Computed properties of SrYNaSe3 (Cmcm)

SrYNaSe3 was built from SrYAgSe3 (Cmcm; itself a constructed crystal) by replacing Ag by Na.

VASP relaxed the cell in r2SCAN, with PBE PAW potentials (Na_pv, Se, Sr_sv, Y_sv), a 450 eV cutoff, Gaussian smearing of 0.02 eV. That geometry also served for the hybrid HSE06 (VASP). A copy was also relaxed with PBEsol (VASP) and the machine-learned potential PET-OMAD-S.

Computing times, on virtual CPUs of a shared AMD EPYC server
Method | k-points | One run
r2SCAN (VASP) | 7×7×3 | not given
r2SCAN (GPAW) | 7×7×3 | 11 min on 8 CPUs
PBEsol (VASP) | 7×7×3 | not given
HSE06 (VASP) | 4×4×2 | not given
PET-OMAD-S | n/a | under 1 s on 1 CPU
One run is the wall time to compute the 12-atom cell from scratch, at fixed geometry with those k-points, plus any analysis of its bands, orbitals and charges, which differs between methods. Semilocal runs correct the energies, forces and stresses of HSE06 (VASP) for a coarse k-mesh, and a single run's time leaves them out.

The HSE06 k-mesh is coarse, which can put its gap about 0.05 eV off.

data_SrYNaSe3
_symmetry_space_group_name_H-M 'Cmcm'
_symmetry_Int_Tables_number 63
_cell_length_a 4.298
_cell_length_b 13.884
_cell_length_c 10.78
_cell_angle_alpha 90
_cell_angle_beta 90
_cell_angle_gamma 90
loop_
_atom_site_label
_atom_site_fract_x
_atom_site_fract_y
_atom_site_fract_z
Se1 0 0.09 0.75
Se2 0 0.6371 0.0532
Sr1 0 0.2494 0.25
Y1 0 0 0
Na1 0 0.5203 0.25

Property | Method and value
Band gap (eV) | r2SCAN gives 2.06, HSE06 gives 2.50, PBEsol gives 1.44
Formation energy (eV/atom) | r2SCAN gives −1.920, PBEsol gives −1.629, PET-OMAD-S gives −1.637
Volume per atom (Å³) | r2SCAN gives 26.80, PBEsol gives 25.81, PET-OMAD-S gives 25.79
Harmonic-mean electron mass (m_e) | r2SCAN gives 0.533
Harmonic-mean hole mass (m_e) | r2SCAN gives 0.58

In r2SCAN the gap is indirect; the valence edge is mainly Se p; the conduction edge is mainly Y d.

At 0 K, PET-OMAD-S finds almost no stiffness against one strain.